Relaxed crystal structures

Zr6Ti12O (R-3m), relaxed in r2SCAN:
{"group": "R-3m", "cell": {"a": 9.167, "c": 14.499}, "sites": [["Zr", "18h", 0.1135, 0.8865, 0.7475], ["Ti", "18h", 0.1074, 0.8926, 0.0832], ["Ti", "18h", 0.1105, 0.8895, 0.4228], ["O", "3a", 0, 0, 0]]}
